Relaxed structures from a DFT study of C on Se's site in free-standing monolayer 2H-WSe2

They can include metastable forms and reference structures, such as a clean host or a free molecule. Learned potentials proposed many of the starting structures, and made any amorphous part.

A slab (CSe71W36, charge +2), relaxed in r2SCAN+rVV10:
108
Lattice="19.7951 0 0 -9.8975 17.143 0 0 0 19" pbc="T T F"
Se 0.003 1.906 7.703
Se 3.329 1.889 7.889
Se 6.609 1.905 7.94
Se 13.181 1.9 7.938
Se 16.46 1.899 7.876
Se -1.655 4.78 7.89
Se 1.652 4.797 7.888
Se 4.958 4.766 7.934
Se 14.844 4.769 7.937
Se -3.307 7.631 7.943
Se 0.002 7.648 7.92
Se 3.304 7.628 7.94
Se -1.652 10.479 7.95
Se 1.647 10.486 7.948
Se -6.593 13.32 7.944
Se 0.003 13.334 7.949
Se 3.291 13.324 7.944
Se 6.587 13.323 7.938
Se 9.903 13.327 7.936
Se -8.234 16.178 7.891
Se -4.922 16.177 7.92
Se -1.644 16.184 7.949
Se 1.638 16.19 7.944
Se 4.929 16.179 7.918
Se 8.224 16.161 7.876
Se 9.901 1.908 7.952
Se 8.252 4.76 7.956
Se 11.541 4.767 7.955
Se 6.599 7.624 7.956
Se 9.903 7.621 7.961
Se 13.195 7.618 7.958
Se -4.946 10.477 7.954
Se 4.954 10.477 7.952
Se 8.249 10.468 7.955
Se 11.546 10.476 7.958
Se -3.298 13.331 7.95
W -0.02 0.053 9.494
W -1.612 2.814 9.494
W 1.612 2.837 9.5
W 6.6 0.001 9.607
W 9.894 0.003 9.618
W 16.501 0.003 9.553
W 14.854 2.85 9.583
W 4.935 2.85 9.587
W 8.248 2.85 9.62
W 11.552 2.86 9.619
W -3.276 5.708 9.588
W -0.003 5.729 9.565
W 3.288 5.706 9.586
W 6.598 5.715 9.617
W 9.894 5.717 9.628
W 13.2 5.707 9.618
W -4.95 8.575 9.623
W -1.647 8.564 9.608
W 1.651 8.574 9.606
W 4.942 8.573 9.619
W 8.25 8.566 9.627
W 11.552 8.575 9.629
W -6.595 11.425 9.623
W -3.297 11.431 9.621
W -0.005 11.433 9.618
W 3.301 11.424 9.618
W 6.603 11.433 9.618
W 9.892 11.434 9.618
W -8.242 14.309 9.589
W -4.954 14.29 9.608
W -1.647 14.279 9.618
W 1.653 14.288 9.616
W 4.94 14.287 9.602
W 8.247 14.295 9.582
W -6.585 17.132 9.566
W 3.297 17.135 9.602
C 0.022 1.914 10.314
Se 3.234 1.896 11.216
Se 16.558 1.899 11.214
Se -1.606 4.691 11.212
Se 1.61 4.712 11.216
Se 8.273 16.246 11.214
Se -8.287 16.264 11.213
Se 6.576 1.905 11.273
Se 9.902 1.905 11.288
Se 13.217 1.897 11.269
Se 14.874 4.747 11.261
Se 4.929 4.75 11.263
Se 8.241 4.755 11.289
Se 11.551 4.761 11.291
Se -3.29 7.602 11.274
Se 0.004 7.604 11.266
Se 3.288 7.6 11.272
Se 6.59 7.617 11.289
Se 9.902 7.621 11.297
Se 13.203 7.61 11.291
Se -4.944 10.478 11.293
Se -1.648 10.466 11.283
Se 1.646 10.474 11.282
Se 4.952 10.479 11.288
Se 8.248 10.48 11.29
Se 11.543 10.487 11.291
Se -6.609 13.349 11.275
Se -3.306 13.34 11.284
Se 0.005 13.336 11.287
Se 3.303 13.334 11.281
Se 6.603 13.355 11.268
Se 9.899 13.363 11.262
Se -4.958 16.2 11.267
Se -1.654 16.189 11.282
Se 1.653 16.194 11.282
Se 4.972 16.203 11.254

A slab (CSe71W36, charge +1, net moment 1 μB), relaxed in r2SCAN+rVV10:
108
Lattice="19.7951 0 0 -9.8975 17.143 0 0 0 19" pbc="T T F"
Se 0.002 1.905 7.705
Se 3.329 1.893 7.892
Se 6.61 1.904 7.943
Se 13.183 1.901 7.941
Se 16.465 1.897 7.885
Se -1.655 4.785 7.893
Se 1.655 4.793 7.891
Se 4.955 4.765 7.938
Se 14.844 4.766 7.94
Se -3.305 7.63 7.943
Se 0.002 7.646 7.923
Se 3.305 7.629 7.943
Se 1.649 10.484 7.95
Se -6.592 13.322 7.944
Se 3.293 13.326 7.948
Se 6.589 13.323 7.941
Se 9.9 13.328 7.94
Se -8.231 16.174 7.893
Se -4.924 16.177 7.923
Se -1.643 16.186 7.95
Se 1.641 16.189 7.948
Se 4.929 16.178 7.922
Se 8.226 16.166 7.885
Se 9.9 1.907 7.955
Se 8.251 4.761 7.958
Se 11.544 4.764 7.958
Se 6.6 7.621 7.958
Se 9.9 7.62 7.963
Se 13.195 7.619 7.959
Se -4.948 10.476 7.957
Se -1.651 10.481 7.951
Se 4.952 10.476 7.956
Se 8.249 10.471 7.958
Se 11.547 10.475 7.959
Se -3.296 13.329 7.951
Se 0.001 13.334 7.951
W -0.01 0.055 9.498
W -1.605 2.82 9.498
W 1.606 2.832 9.501
W 6.6 -0.001 9.607
W 9.896 0.001 9.619
W 16.496 -0.001 9.56
W 4.938 2.848 9.589
W 14.855 2.847 9.586
W 8.247 2.852 9.621
W 11.552 2.857 9.62
W -3.28 5.711 9.589
W -0.001 5.725 9.566
W 3.287 5.709 9.589
W 6.596 5.712 9.618
W 9.896 5.715 9.628
W 13.201 5.709 9.618
W -4.948 8.571 9.622
W -1.648 8.568 9.608
W 1.65 8.573 9.607
W 4.944 8.571 9.621
W 8.248 8.569 9.628
W 11.551 8.573 9.629
W -6.597 11.429 9.622
W -3.297 11.429 9.621
W -0.002 11.431 9.618
W 3.3 11.426 9.619
W 6.601 11.432 9.621
W 9.895 11.434 9.619
W -8.241 14.303 9.59
W -4.951 14.288 9.608
W -1.648 14.282 9.618
W 1.651 14.286 9.617
W 4.945 14.287 9.605
W 8.244 14.297 9.587
W -6.589 17.136 9.566
W 3.299 17.138 9.605
C 0.01 1.909 10.322
Se 3.232 1.897 11.215
Se 16.562 1.899 11.214
Se -1.608 4.698 11.213
Se 1.611 4.707 11.215
Se 8.276 16.249 11.214
Se -8.283 16.258 11.214
Se 6.578 1.903 11.274
Se 9.9 1.904 11.287
Se 13.217 1.899 11.272
Se 4.927 4.748 11.264
Se 14.873 4.747 11.262
Se 8.241 4.757 11.289
Se 11.553 4.759 11.289
Se -3.288 7.603 11.274
Se 0.002 7.603 11.264
Se 3.287 7.601 11.274
Se 6.591 7.615 11.289
Se 9.9 7.62 11.295
Se 13.204 7.612 11.29
Se -4.946 10.477 11.289
Se -1.648 10.468 11.282
Se 1.647 10.472 11.282
Se 4.95 10.478 11.288
Se 8.249 10.482 11.29
Se 11.545 10.485 11.29
Se -3.305 13.338 11.282
Se 0.003 13.334 11.286
Se 3.303 13.335 11.281
Se -6.607 13.35 11.275
Se 6.604 13.353 11.272
Se 9.898 13.363 11.262
Se -4.961 16.199 11.264
Se -1.654 16.19 11.282
Se 1.654 16.193 11.281
Se 4.968 16.201 11.258

A slab (CSe71W36), relaxed in r2SCAN+rVV10:
108
Lattice="19.7951 0 0 -9.8975 17.143 0 0 0 19" pbc="T T F"
Se 0.001 1.904 7.702
Se 3.327 1.895 7.898
Se 6.612 1.902 7.949
Se 13.184 1.902 7.949
Se 16.469 1.895 7.898
Se -1.655 4.79 7.898
Se 1.656 4.79 7.898
Se 4.952 4.763 7.945
Se 14.844 4.763 7.945
Se -3.303 7.631 7.949
Se 0.001 7.646 7.929
Se 3.304 7.631 7.948
Se -6.589 13.323 7.949
Se 6.59 13.323 7.949
Se 9.898 13.329 7.946
Se -8.226 16.171 7.898
Se -4.925 16.176 7.929
Se 4.926 16.176 7.929
Se 8.226 16.171 7.898
Se 9.898 1.906 7.963
Se 8.25 4.762 7.965
Se 11.546 4.762 7.965
Se 6.601 7.619 7.965
Se 9.898 7.618 7.971
Se 13.195 7.62 7.965
Se -4.95 10.475 7.963
Se -1.65 10.483 7.956
Se 1.651 10.483 7.956
Se 4.951 10.475 7.963
Se 8.249 10.474 7.965
Se 11.548 10.474 7.965
Se -3.293 13.328 7.956
Se 0.001 13.333 7.959
Se 3.294 13.328 7.956
Se -1.642 16.187 7.956
Se 1.643 16.187 7.956
W 0.001 0.063 9.505
W -1.593 2.824 9.505
W 1.595 2.824 9.505
W 9.898 -0.001 9.626
W 4.941 2.845 9.593
W 14.856 2.846 9.593
W 8.246 2.855 9.627
W 11.551 2.855 9.627
W -3.285 5.711 9.593
W 0 5.723 9.568
W 3.286 5.712 9.593
W 6.593 5.71 9.624
W 9.898 5.712 9.634
W 13.203 5.71 9.624
W -4.945 8.569 9.627
W -1.647 8.572 9.612
W 1.648 8.572 9.612
W 4.946 8.569 9.627
W 8.247 8.572 9.634
W 11.549 8.572 9.634
W -6.598 11.431 9.627
W -3.299 11.428 9.626
W 0 11.429 9.624
W 3.3 11.428 9.626
W 6.599 11.431 9.627
W 9.898 11.435 9.624
W -8.242 14.298 9.593
W -4.946 14.286 9.612
W -1.648 14.285 9.624
W 1.65 14.285 9.624
W 4.947 14.286 9.612
W 8.243 14.298 9.593
W -6.589 17.138 9.569
W -3.299 17.14 9.612
W 3.3 17.14 9.612
W 6.59 17.138 9.568
C 0.001 1.904 10.341
Se 3.23 1.898 11.216
Se 16.566 1.898 11.216
Se -1.609 4.704 11.216
Se 1.61 4.704 11.216
Se -8.277 16.253 11.217
Se 8.278 16.253 11.216
Se 6.579 1.901 11.278
Se 9.898 1.904 11.292
Se 13.217 1.901 11.278
Se 4.923 4.746 11.267
Se 14.873 4.746 11.267
Se 8.24 4.758 11.293
Se 11.556 4.758 11.293
Se -3.286 7.603 11.278
Se 0.001 7.602 11.266
Se 3.287 7.603 11.278
Se 6.592 7.613 11.293
Se 9.898 7.618 11.298
Se 13.204 7.613 11.293
Se -4.948 10.476 11.292
Se -1.648 10.47 11.287
Se 1.649 10.47 11.287
Se 4.949 10.476 11.292
Se 8.25 10.484 11.293
Se 11.546 10.484 11.293
Se -3.303 13.336 11.287
Se 0.001 13.333 11.29
Se 3.304 13.336 11.287
Se -6.605 13.352 11.278
Se 6.606 13.352 11.278
Se 9.898 13.363 11.267
Se -4.963 16.198 11.266
Se -1.654 16.192 11.287
Se 1.655 16.192 11.287
Se 4.964 16.198 11.266

A slab (CSe71W36, net moment 2 μB), relaxed in r2SCAN+rVV10:
108
Lattice="19.7951 0 0 -9.8975 17.143 0 0 0 19" pbc="T T F"
Se 0.002 1.905 7.692
Se 3.31 1.902 7.917
Se 16.481 1.907 7.902
Se -1.654 4.767 7.914
Se 1.656 4.778 7.909
Se 4.959 4.766 7.949
Se 0.001 7.633 7.94
Se -8.245 16.186 7.92
Se -4.934 16.183 7.938
Se 4.939 16.185 7.941
Se 8.239 16.173 7.9
Se 6.603 1.905 7.959
Se 9.899 1.906 7.972
Se 13.189 1.903 7.954
Se 8.251 4.761 7.974
Se 11.545 4.763 7.972
Se 14.843 4.766 7.954
Se -3.301 7.626 7.955
Se 3.301 7.623 7.959
Se 6.6 7.622 7.973
Se 9.901 7.619 7.979
Se 13.196 7.62 7.974
Se -4.948 10.476 7.973
Se -1.651 10.478 7.968
Se 1.65 10.482 7.965
Se 4.951 10.476 7.971
Se 8.248 10.472 7.972
Se 11.549 10.475 7.975
Se -6.595 13.328 7.957
Se -3.298 13.333 7.969
Se 0.001 13.333 7.968
Se 3.295 13.329 7.963
Se 6.594 13.328 7.956
Se 9.901 13.325 7.952
Se -1.647 16.188 7.967
Se 1.644 16.19 7.964
W -0.021 0.106 9.521
W -1.563 2.793 9.518
W 1.555 2.812 9.525
W 6.591 -0.001 9.623
W 9.896 0 9.634
W 13.2 0 9.619
W 16.512 0.007 9.574
W 4.938 2.861 9.606
W 8.245 2.852 9.635
W 11.555 2.856 9.634
W 14.856 2.85 9.602
W -3.288 5.711 9.604
W 0.005 5.712 9.581
W 3.298 5.701 9.604
W 6.595 5.714 9.632
W 9.898 5.713 9.642
W 13.2 5.71 9.632
W -4.943 8.568 9.636
W -1.647 8.562 9.622
W 1.646 8.571 9.622
W 4.944 8.569 9.634
W 8.249 8.571 9.642
W 11.551 8.573 9.643
W -6.596 11.434 9.637
W -3.298 11.43 9.636
W 0 11.428 9.633
W 3.299 11.427 9.633
W 6.601 11.435 9.634
W 9.894 11.433 9.632
W -8.249 14.295 9.606
W -4.956 14.294 9.624
W -1.648 14.285 9.634
W 1.652 14.287 9.632
W 4.947 14.288 9.619
W 8.253 14.296 9.602
W -6.59 17.141 9.585
C 0.015 1.905 10.481
Se 3.219 1.909 11.232
Se 16.576 1.909 11.232
Se -1.61 4.682 11.227
Se 1.616 4.696 11.236
Se -8.297 16.264 11.227
Se 8.288 16.253 11.236
Se 6.573 1.905 11.287
Se 9.9 1.904 11.299
Se 13.222 1.901 11.287
Se 14.872 4.747 11.276
Se 4.931 4.751 11.283
Se 8.241 4.757 11.301
Se 11.555 4.758 11.303
Se -3.285 7.598 11.291
Se 0.002 7.59 11.277
Se 3.286 7.596 11.285
Se 6.592 7.616 11.302
Se 9.9 7.619 11.308
Se 13.205 7.613 11.302
Se -4.946 10.476 11.301
Se -1.648 10.466 11.295
Se 1.648 10.47 11.296
Se 4.95 10.477 11.299
Se 8.248 10.483 11.303
Se 11.546 10.486 11.302
Se -3.307 13.34 11.295
Se 0.003 13.334 11.299
Se 3.305 13.338 11.295
Se -6.611 13.355 11.291
Se 6.609 13.357 11.285
Se 9.898 13.358 11.279
Se -4.969 16.204 11.283
Se -1.657 16.193 11.295
Se 1.658 16.194 11.294
Se 4.979 16.207 11.267

A slab (CSe71W36), relaxed in HSE06:
108
Lattice="19.7233 0 0 -9.8616 17.0809 0 0 0 19" pbc="T T F"
Se 0 1.898 7.716
Se 3.319 1.888 7.887
Se 6.588 1.896 7.94
Se 13.135 1.896 7.94
Se 16.405 1.889 7.887
Se 4.935 4.747 7.938
Se 14.788 4.747 7.938
Se -1.651 4.776 7.887
Se 1.651 4.777 7.887
Se -3.292 7.604 7.941
Se 0 7.619 7.921
Se 3.293 7.604 7.94
Se -1.645 10.446 7.948
Se 1.645 10.446 7.948
Se -6.566 13.274 7.94
Se -3.281 13.28 7.948
Se 3.281 13.28 7.948
Se 6.566 13.274 7.94
Se 9.862 13.28 7.938
Se -8.194 16.109 7.886
Se -4.906 16.118 7.921
Se -1.636 16.129 7.948
Se 1.636 16.129 7.948
Se 4.907 16.118 7.921
Se 8.194 16.109 7.887
Se 9.862 1.899 7.956
Se 8.22 4.746 7.958
Se 11.503 4.746 7.958
Se 6.577 7.593 7.958
Se 9.862 7.591 7.964
Se 13.147 7.593 7.958
Se -4.932 10.437 7.956
Se 4.932 10.437 7.955
Se 8.218 10.436 7.957
Se 11.505 10.435 7.958
Se 0 13.285 7.951
W 0 0.049 9.491
W -1.601 2.822 9.491
W 1.602 2.822 9.491
W 9.862 0 9.614
W 4.923 2.835 9.582
W 8.215 2.845 9.615
W 11.508 2.845 9.615
W 14.801 2.836 9.582
W -3.273 5.692 9.582
W 0 5.702 9.556
W 3.274 5.692 9.582
W 6.57 5.691 9.613
W 9.862 5.692 9.623
W 13.154 5.691 9.613
W -4.928 8.538 9.616
W -1.642 8.542 9.601
W 1.642 8.542 9.6
W 4.928 8.539 9.615
W 8.217 8.541 9.623
W 11.507 8.541 9.623
W -6.575 11.39 9.615
W -3.287 11.387 9.614
W 0 11.388 9.612
W 3.287 11.387 9.614
W 6.575 11.39 9.615
W 9.862 11.393 9.613
W -8.212 14.247 9.582
W -4.929 14.234 9.6
W -1.643 14.234 9.612
W 1.643 14.234 9.612
W 4.929 14.234 9.6
W 8.213 14.247 9.582
W -6.567 17.077 9.556
W -3.286 17.079 9.6
W 3.287 17.079 9.6
W 6.567 17.077 9.556
C 0 1.898 10.307
Se 3.221 1.891 11.202
Se 16.503 1.892 11.203
Se -1.605 4.69 11.203
Se 1.605 4.69 11.202
Se 0 7.574 11.25
Se -4.946 16.14 11.25
Se 4.946 16.14 11.25
Se -8.246 16.193 11.202
Se 8.246 16.192 11.202
Se 6.555 1.894 11.263
Se 9.862 1.897 11.277
Se 13.169 1.895 11.263
Se 4.905 4.73 11.252
Se 8.21 4.741 11.279
Se 11.513 4.741 11.279
Se 14.818 4.73 11.252
Se -3.274 7.576 11.263
Se 3.275 7.576 11.263
Se 6.568 7.586 11.279
Se 9.862 7.591 11.284
Se 13.156 7.586 11.279
Se -4.93 10.439 11.277
Se -1.642 10.433 11.272
Se 1.643 10.433 11.271
Se 4.93 10.439 11.277
Se 8.219 10.447 11.279
Se 11.504 10.447 11.279
Se -6.581 13.304 11.263
Se -3.291 13.289 11.272
Se 0 13.285 11.275
Se 3.292 13.289 11.271
Se 6.582 13.304 11.262
Se 9.862 13.315 11.252
Se -1.649 16.133 11.272
Se 1.649 16.133 11.272

A slab (CSe71W36, charge -1, net moment 1 μB), relaxed in r2SCAN+rVV10:
108
Lattice="19.7951 0 0 -9.8975 17.143 0 0 0 19" pbc="T T F"
Se 0.001 1.904 7.691
Se 3.313 1.903 7.913
Se 16.484 1.903 7.913
Se -1.654 4.773 7.913
Se 1.655 4.773 7.913
Se 0 7.633 7.944
Se -8.24 16.18 7.913
Se -4.936 16.183 7.943
Se 4.937 16.183 7.944
Se 8.24 16.18 7.913
Se 6.604 1.902 7.961
Se 9.898 1.905 7.977
Se 13.192 1.903 7.961
Se 4.954 4.764 7.956
Se 8.25 4.761 7.979
Se 11.546 4.761 7.979
Se 14.842 4.764 7.956
Se -3.3 7.624 7.961
Se 3.301 7.624 7.961
Se 6.599 7.62 7.979
Se 9.898 7.619 7.984
Se 13.197 7.62 7.979
Se -4.949 10.476 7.977
Se -1.65 10.48 7.971
Se 1.651 10.48 7.971
Se 4.95 10.476 7.977
Se 8.247 10.475 7.979
Se 11.549 10.475 7.979
Se -6.594 13.329 7.961
Se -3.295 13.33 7.971
Se 0.001 13.333 7.974
Se 3.296 13.33 7.971
Se 6.594 13.329 7.961
Se 9.898 13.327 7.956
Se -1.645 16.189 7.971
Se 1.646 16.189 7.971
W 0 0.107 9.522
W -1.556 2.803 9.522
W 1.557 2.803 9.523
W 3.297 0.001 9.581
W 9.898 -0.001 9.639
W 16.499 0.001 9.582
W 4.939 2.854 9.607
W 8.243 2.853 9.639
W 11.553 2.853 9.639
W 14.858 2.854 9.607
W -3.291 5.706 9.607
W 0.001 5.711 9.582
W 3.292 5.706 9.607
W 6.593 5.711 9.636
W 9.898 5.712 9.646
W 13.203 5.711 9.636
W -4.942 8.568 9.639
W -1.645 8.567 9.625
W 1.646 8.567 9.625
W 4.943 8.568 9.639
W 8.246 8.572 9.646
W 11.549 8.572 9.646
W -6.597 11.435 9.639
W -3.298 11.428 9.638
W 0 11.428 9.637
W 3.299 11.428 9.639
W 6.598 11.435 9.639
W 9.898 11.435 9.636
W -8.251 14.296 9.607
W -4.95 14.291 9.625
W -1.649 14.285 9.637
W 1.65 14.285 9.637
W 4.951 14.291 9.625
W 8.252 14.296 9.607
W -3.305 17.141 9.625
W 3.305 17.141 9.625
C 0 1.904 10.477
Se 3.217 1.909 11.231
Se 16.579 1.909 11.232
Se -1.611 4.688 11.232
Se 1.613 4.688 11.232
Se -8.293 16.26 11.232
Se 8.293 16.259 11.232
Se 6.572 1.902 11.29
Se 9.898 1.903 11.303
Se 13.224 1.902 11.29
Se 4.925 4.747 11.281
Se 14.871 4.748 11.281
Se 8.24 4.757 11.304
Se 11.556 4.757 11.304
Se -3.284 7.596 11.29
Se 0 7.589 11.278
Se 3.285 7.596 11.29
Se 6.591 7.614 11.304
Se 9.898 7.619 11.309
Se 13.205 7.614 11.304
Se -4.948 10.476 11.302
Se -1.648 10.467 11.298
Se 1.649 10.467 11.298
Se 4.948 10.476 11.303
Se 8.249 10.485 11.304
Se 11.547 10.485 11.304
Se -3.306 13.339 11.298
Se 0 13.333 11.302
Se 3.307 13.339 11.298
Se -6.61 13.357 11.29
Se 6.611 13.357 11.29
Se 9.898 13.361 11.281
Se -4.974 16.205 11.278
Se -1.658 16.193 11.298
Se 1.658 16.193 11.298
Se 4.975 16.205 11.278

A slab (CSe71W36, charge -1, net moment 1 μB), relaxed in HSE06:
108
Lattice="19.7233 0 0 -9.8616 17.0809 0 0 0 19" pbc="T T F"
Se 0.001 1.897 7.699
Se 3.301 1.897 7.911
Se 16.423 1.895 7.912
Se -1.648 4.757 7.912
Se 1.648 4.758 7.912
Se 0 7.607 7.942
Se -8.209 16.122 7.911
Se -4.918 16.125 7.942
Se 4.918 16.124 7.943
Se 8.209 16.121 7.912
Se 6.58 1.897 7.96
Se 9.862 1.899 7.976
Se 13.144 1.897 7.961
Se 4.936 4.748 7.955
Se 8.22 4.745 7.977
Se 11.504 4.745 7.977
Se 14.787 4.748 7.955
Se -3.288 7.596 7.961
Se 3.289 7.597 7.96
Se 6.575 7.593 7.977
Se 9.862 7.592 7.983
Se 13.148 7.593 7.977
Se -4.931 10.438 7.976
Se -1.644 10.442 7.97
Se 1.644 10.443 7.97
Se 4.931 10.438 7.976
Se 8.217 10.437 7.977
Se 11.506 10.437 7.977
Se -6.571 13.281 7.96
Se -3.284 13.282 7.97
Se 0 13.285 7.973
Se 3.284 13.283 7.97
Se 6.571 13.281 7.96
Se 9.862 13.279 7.955
Se -1.64 16.131 7.97
Se 1.639 16.131 7.97
W 0 0.102 9.517
W -1.555 2.795 9.517
W 1.554 2.796 9.518
W 3.286 0.002 9.577
W 6.569 -0.001 9.62
W 9.861 0 9.634
W 13.154 -0.001 9.621
W 16.437 0.001 9.577
W 4.92 2.846 9.602
W 8.213 2.843 9.634
W 11.511 2.843 9.634
W 14.804 2.845 9.603
W -3.28 5.684 9.603
W 0 5.692 9.577
W 3.281 5.685 9.602
W 6.569 5.691 9.631
W 9.862 5.692 9.641
W 13.154 5.691 9.631
W -4.925 8.538 9.634
W -1.64 8.536 9.621
W 1.64 8.536 9.621
W 4.925 8.538 9.634
W 8.217 8.541 9.641
W 11.507 8.541 9.641
W -6.574 11.394 9.634
W -3.287 11.387 9.634
W 0 11.387 9.633
W 3.287 11.388 9.634
W 6.574 11.393 9.634
W 9.861 11.393 9.631
W -8.222 14.245 9.602
W -4.932 14.239 9.62
W -1.644 14.234 9.632
W 1.644 14.234 9.633
W 4.933 14.239 9.621
W 8.222 14.244 9.603
C 0.001 1.898 10.473
Se 3.206 1.902 11.224
Se 16.518 1.902 11.224
Se -1.606 4.672 11.224
Se 1.607 4.673 11.224
Se -8.262 16.201 11.224
Se 8.262 16.2 11.224
Se 6.547 1.897 11.281
Se 9.862 1.898 11.294
Se 13.176 1.897 11.282
Se 4.907 4.731 11.273
Se 8.21 4.74 11.296
Se 11.513 4.74 11.296
Se 14.816 4.731 11.274
Se -3.272 7.569 11.281
Se 0 7.562 11.27
Se 3.273 7.569 11.281
Se 6.567 7.587 11.296
Se 9.862 7.592 11.301
Se 13.157 7.587 11.296
Se -4.93 10.439 11.294
Se -1.642 10.429 11.29
Se 1.642 10.43 11.29
Se 4.93 10.439 11.294
Se 8.218 10.447 11.296
Se 11.505 10.448 11.296
Se -6.586 13.309 11.281
Se -3.294 13.291 11.29
Se 0 13.285 11.294
Se 3.294 13.291 11.29
Se 6.586 13.309 11.282
Se 9.862 13.312 11.273
Se -4.956 16.147 11.269
Se -1.652 16.135 11.289
Se 1.652 16.136 11.29
Se 4.956 16.146 11.27

A slab (CSe71W36, charge -2), relaxed in r2SCAN+rVV10:
108
Lattice="19.7951 0 0 -9.8975 17.143 0 0 0 19" pbc="T T F"
Se -0.001 1.904 7.672
Se 3.301 1.915 7.945
Se 16.494 1.914 7.945
Se -1.658 4.758 7.946
Se 1.66 4.757 7.946
Se -8.255 16.184 7.944
Se 8.255 16.183 7.945
Se 6.601 1.901 7.981
Se 9.898 1.903 7.999
Se 13.195 1.901 7.982
Se 4.96 4.768 7.976
Se 8.252 4.759 7.999
Se 11.545 4.759 7.999
Se 14.837 4.767 7.977
Se -3.297 7.622 7.982
Se 0.001 7.618 7.971
Se 3.298 7.622 7.982
Se 6.599 7.622 7.999
Se 9.898 7.618 8.005
Se 13.198 7.621 7.999
Se -4.947 10.476 7.999
Se -1.648 10.477 7.996
Se 1.649 10.477 7.996
Se 4.948 10.476 7.999
Se 8.246 10.474 7.999
Se 11.551 10.474 7.999
Se -6.594 13.332 7.981
Se -3.297 13.333 7.995
Se 0.001 13.333 7.998
Se 3.298 13.333 7.996
Se 6.595 13.332 7.981
Se 9.898 13.321 7.976
Se -4.949 16.191 7.97
Se -1.649 16.189 7.996
Se 1.649 16.189 7.996
Se 4.949 16.19 7.971
W 3.286 0.007 9.609
W 6.588 -0.001 9.649
W 13.207 -0.001 9.649
W 16.508 0.007 9.609
W 0 0.156 9.558
W -1.513 2.777 9.559
W 1.511 2.777 9.56
W 4.951 2.867 9.632
W 14.846 2.866 9.633
W 0.001 5.699 9.61
W 3.31 5.71 9.632
W 16.488 5.71 9.633
W -1.644 8.562 9.649
W 1.645 8.562 9.649
W -4.953 14.294 9.649
W 4.954 14.294 9.649
W 8.256 14.279 9.632
W 11.54 14.279 9.631
W 8.242 2.85 9.659
W 11.555 2.85 9.66
W 6.597 5.713 9.656
W 9.899 5.711 9.666
W 13.2 5.712 9.657
W -4.939 8.568 9.66
W 4.94 8.568 9.659
W 8.246 8.572 9.665
W 11.55 8.572 9.666
W -6.596 11.437 9.659
W -3.298 11.429 9.661
W 0.001 11.427 9.661
W 3.299 11.429 9.661
W 6.597 11.437 9.659
W 9.898 11.43 9.656
W -1.65 14.285 9.661
W 1.65 14.285 9.661
W 0 17.141 9.661
C -0.001 1.903 10.557
Se 3.216 1.924 11.257
Se 6.572 1.903 11.315
Se 9.898 1.903 11.323
Se 13.224 1.903 11.316
Se 16.58 1.922 11.258
Se -1.623 4.679 11.258
Se 1.626 4.679 11.258
Se 4.935 4.753 11.306
Se 8.243 4.756 11.324
Se 11.554 4.757 11.325
Se 14.862 4.753 11.306
Se -3.284 7.596 11.316
Se 0.001 7.577 11.302
Se 3.285 7.596 11.316
Se 6.592 7.616 11.324
Se 9.898 7.619 11.328
Se 13.205 7.615 11.324
Se -4.947 10.476 11.323
Se -1.647 10.465 11.32
Se 1.648 10.464 11.32
Se 4.949 10.476 11.323
Se 8.248 10.484 11.324
Se 11.549 10.484 11.324
Se -3.308 13.34 11.32
Se 0 13.333 11.325
Se 3.308 13.34 11.32
Se -6.61 13.357 11.315
Se 6.611 13.356 11.315
Se 9.898 13.35 11.305
Se -4.984 16.211 11.301
Se -1.66 16.194 11.32
Se 1.66 16.194 11.32
Se 4.984 16.21 11.302
Se -8.306 16.253 11.257
Se 8.306 16.253 11.257
